Relaxed surfaces of Ni14O15 (C2/m)

Miller indices refer to the conventional cell with roughly a = 9.7 Å, b = 8.8 Å, c = 7.2 Å, beta = 119.5°. A slab's termination, or an adsorbate's site, needn't be the most stable one. Unless it was free, the lattice is the bulk crystal's, which may come from another functional.

A (11-1) slab (56 Ni and 60 O atoms), relaxed in r2SCAN:
116
Lattice="7.7335 0 0 3.308 12.6623 0 0 0 24.4275" pbc="T T F"
Ni 3.63 4.387 7.24
O 4.587 5.979 7.158
Ni 5.284 10.718 7.24
O 6.241 12.31 7.158
O 2.6 2.802 7.399
O 4.254 9.133 7.399
Ni 1.646 0.986 7.522
Ni 3.3 7.317 7.522
O 2.084 5.539 7.767
O 3.738 11.87 7.767
Ni 1.037 3.798 7.951
Ni 2.691 10.129 7.951
O 7.754 2.041 8.097
O 9.408 8.372 8.097
Ni 6.594 0.3 8.261
Ni 8.248 6.631 8.261
O 7.188 4.845 8.481
O 8.842 11.176 8.481
Ni 6.106 3.103 8.633
Ni 7.76 9.434 8.633
O 5.019 1.392 8.825
Ni 5.553 5.994 8.804
O 6.673 7.723 8.825
Ni 7.207 12.326 8.804
O 4.453 4.199 9.101
O 6.107 10.531 9.101
Ni 3.328 2.485 9.281
Ni 4.982 8.816 9.281
O 2.213 0.776 9.504
O 3.867 7.107 9.504
Ni 2.728 5.396 9.739
Ni 4.382 11.727 9.739
O 1.658 3.635 9.89
O 3.312 9.966 9.89
Ni 0.546 1.851 10.097
Ni 2.2 8.182 10.097
O 7.155 0.161 10.152
O 8.809 6.492 10.152
Ni 7.759 4.78 10.461
Ni 9.413 11.111 10.461
O 6.619 2.993 10.598
O 8.273 9.324 10.598
Ni 5.553 1.214 10.797
Ni 7.207 7.545 10.797
O 6.043 5.845 10.93
O 7.697 12.176 10.93
Ni 4.993 4.09 11.117
Ni 6.647 10.421 11.117
O 3.859 2.37 11.299
O 5.513 8.701 11.299
Ni 2.722 0.622 11.5
Ni 4.376 6.953 11.5
O 3.427 5.137 11.631
O 5.081 11.468 11.631
Ni 2.209 3.559 11.855
Ni 3.863 9.89 11.855
O 1.195 1.872 12.019
O 2.849 8.204 12.019
O 8.193 4.459 12.408
O 9.847 10.79 12.408
Ni 7.178 2.772 12.573
Ni 8.832 9.104 12.573
O 5.961 1.195 12.796
O 7.615 7.526 12.796
Ni 6.665 5.709 12.928
Ni 8.319 12.04 12.928
O 5.528 3.962 13.129
O 7.182 10.293 13.129
Ni 4.394 2.241 13.311
Ni 6.048 8.573 13.311
O 3.345 0.486 13.498
O 4.999 6.818 13.498
Ni 3.835 5.117 13.63
Ni 5.489 11.448 13.63
O 2.769 3.338 13.83
O 4.423 9.669 13.83
Ni 1.629 1.551 13.966
Ni 3.283 7.882 13.966
Ni 8.842 4.48 14.331
O 2.232 6.17 14.276
Ni 10.496 10.812 14.331
O 3.886 12.501 14.276
O 7.729 2.696 14.538
O 9.384 9.027 14.538
Ni 6.66 0.935 14.689
Ni 8.314 7.266 14.689
O 7.174 5.555 14.923
O 8.828 11.887 14.923
Ni 6.06 3.846 15.147
Ni 7.714 10.177 15.147
O 4.934 2.132 15.326
O 6.588 8.463 15.326
Ni 3.835 0.337 15.624
O 4.368 4.939 15.602
Ni 5.489 6.668 15.624
O 6.022 11.27 15.602
Ni 3.281 3.229 15.794
Ni 4.935 9.56 15.794
O 2.2 1.486 15.947
O 3.854 7.817 15.947
Ni 2.793 6.031 16.167
Ni 4.447 12.363 16.167
O 1.634 4.29 16.33
O 3.288 10.621 16.33
Ni 8.351 2.534 16.477
Ni 10.005 8.865 16.477
O 7.303 0.793 16.66
O 8.958 7.124 16.66
Ni 7.742 5.345 16.905
Ni 9.396 11.676 16.905
O 6.788 3.53 17.029
O 8.442 9.861 17.029
Ni 5.758 1.944 17.188
Ni 7.412 8.275 17.188
O 4.8 0.352 17.27
O 6.454 6.683 17.27

A (001) slab (56 Ni and 60 O atoms, net moment 2.1 μB), relaxed in r2SCAN with the first 40 atoms held:
116
Lattice="8.7757 0 0 0 9.709 0 0 0 26.4349" pbc="T T F"
Ni 1.443 3.104 11.394
Ni 4.388 3.118 11.385
Ni 7.332 3.104 11.394
Ni 0 7.973 11.385
Ni 2.945 7.958 11.394
Ni 5.831 7.958 11.394
O 0 1.704 11.85
O 4.388 6.558 11.85
O 2.931 1.78 11.973
O 5.844 1.78 11.973
O 1.456 6.635 11.973
O 7.319 6.635 11.973
Ni 4.388 0.414 12.62
Ni 1.422 0.523 12.625
Ni 7.354 0.523 12.625
Ni 0 5.269 12.62
Ni 2.966 5.377 12.625
Ni 5.81 5.377 12.625
O 4.388 3.974 13.217
O 1.566 4.077 13.175
O 7.21 4.077 13.175
O 0 8.828 13.217
O 2.822 8.932 13.175
O 5.954 8.932 13.175
Ni 2.853 2.662 13.846
Ni 5.923 2.662 13.846
Ni 1.535 7.517 13.846
Ni 7.241 7.517 13.846
O 1.566 1.247 14.517
O 7.21 1.247 14.517
O 4.388 1.351 14.475
O 2.822 6.102 14.517
O 5.954 6.102 14.517
O 0 6.205 14.475
Ni 0 0.056 15.072
Ni 1.422 4.802 15.067
Ni 7.354 4.802 15.067
Ni 4.388 4.91 15.072
Ni 2.966 9.656 15.067
Ni 5.81 9.656 15.067
O 0 2.276 7.215
Ni 1.431 1.167 7.698
Ni 7.345 1.167 7.698
Ni 2.828 5.958 7.836
Ni 5.948 5.958 7.836
O 4.388 4.881 8.16
O 2.787 9.659 8.242
O 5.989 9.659 8.242
O 1.542 4.728 8.277
O 7.233 4.728 8.277
O 0 9.609 8.306
Ni 0 3.56 8.644
Ni 4.388 8.591 8.731
Ni 2.945 3.501 8.917
Ni 5.83 3.501 8.917
Ni 1.438 8.379 8.902
Ni 7.338 8.379 8.902
O 2.966 7.132 9.333
O 5.809 7.132 9.333
O 1.488 2.209 9.462
O 7.288 2.209 9.462
O 4.388 2.292 9.525
O 0 7.118 9.533
Ni 0 0.874 10.1
Ni 2.951 0.894 10.071
Ni 5.825 0.894 10.071
Ni 1.412 5.727 10.081
Ni 4.388 5.748 10.081
Ni 7.364 5.727 10.081
O 0 4.391 10.693
O 2.91 4.451 10.717
O 5.865 4.451 10.717
O 1.49 9.275 10.736
O 4.388 9.252 10.68
O 7.286 9.275 10.736
O 2.921 3.561 15.749
O 5.854 3.561 15.749
O 1.457 8.395 15.749
O 7.319 8.395 15.749
O 0 3.578 15.816
O 4.388 8.496 15.898
Ni 1.441 2.226 16.269
Ni 4.388 2.24 16.305
Ni 7.334 2.226 16.269
Ni 0 7.063 16.349
Ni 2.943 7.075 16.277
Ni 5.833 7.075 16.277
O 0 0.87 16.926
O 2.938 0.866 16.916
O 5.838 0.866 16.916
O 4.388 5.741 16.92
O 1.431 5.696 17.022
O 7.345 5.696 17.022
Ni 0 4.386 17.599
Ni 4.388 9.349 17.6
Ni 2.949 4.473 17.717
Ni 5.827 4.473 17.717
Ni 1.452 9.293 17.683
Ni 7.323 9.293 17.683
O 3.025 7.969 18.113
O 5.751 7.969 18.113
O 1.454 2.991 18.193
O 4.388 2.964 18.188
O 7.322 2.991 18.193
O 0 7.823 18.247
Ni 0 1.812 18.772
Ni 2.916 1.809 18.754
Ni 5.859 1.809 18.754
Ni 1.573 6.745 18.765
Ni 4.388 6.742 18.77
Ni 7.203 6.745 18.765
O 4.388 0.669 19.159
O 1.465 0.75 19.257
O 7.311 0.75 19.257
O 3.006 5.645 19.287
O 5.769 5.645 19.287
